Relaxed point defects in ScGe2 (Cmcm)

Each is one defect in a periodic cell, named by the atoms that it adds and removes. Nearby atoms may have rearranged, and its site needn't be the most stable one. Unless it was free, the lattice is the bulk crystal's, which may come from another functional.

Mg in place of one Sc atom (Ge36MgSc17), relaxed in r2SCAN:
54
Lattice="-5.7929 -7.5494 0 0 -15.0988 0 0 0 11.359" pbc="T T T"
Ge -3.819 -18.881 0.947
Ge -1.936 -15.99 0.947
Sc -3.871 -13.534 0.947
Mg 0 -13.514 0.947
Ge -1.974 -11.331 0.947
Ge -3.857 -8.44 0.947
Ge 0 -8.342 0.947
Sc -1.922 -5.985 0.947
Ge 0 -3.79 0.947
Sc -3.876 -16.65 2.84
Ge -1.948 -14.299 2.835
Ge -3.863 -11.295 2.845
Sc -1.917 -9.101 2.84
Ge -3.845 -6.75 2.835
Ge 0 -6.684 2.848
Ge -1.93 -3.746 2.845
Ge 0 -11.259 2.879
Sc 0 -1.538 2.851
Ge -3.859 -18.911 4.727
Ge -1.938 -15.952 4.742
Sc 0 -13.558 4.717
Sc -3.862 -13.54 4.737
Ge -1.934 -11.361 4.727
Ge -3.855 -8.403 4.742
Ge 0 -8.385 4.731
Sc -1.931 -5.991 4.737
Ge 0 -3.792 4.749
Sc -3.878 -16.657 6.626
Ge -1.932 -14.254 6.626
Ge -3.871 -11.298 6.626
Ge 0 -11.297 6.626
Sc -1.915 -9.107 6.626
Ge -3.861 -6.704 6.626
Ge 0 -6.703 6.626
Ge -1.922 -3.749 6.626
Sc 0 -1.546 6.626
Ge -3.859 -18.911 8.525
Ge -1.938 -15.952 8.51
Sc 0 -13.558 8.535
Sc -3.862 -13.54 8.515
Ge -1.934 -11.361 8.525
Ge -3.855 -8.403 8.51
Ge 0 -8.385 8.521
Sc -1.931 -5.991 8.515
Ge 0 -3.792 8.503
Sc -3.876 -16.65 10.412
Ge -1.948 -14.299 10.417
Ge -3.863 -11.295 10.407
Ge 0 -11.259 10.373
Sc -1.917 -9.101 10.412
Ge -3.845 -6.75 10.417
Ge 0 -6.684 10.405
Ge -1.93 -3.746 10.407
Sc 0 -1.538 10.401
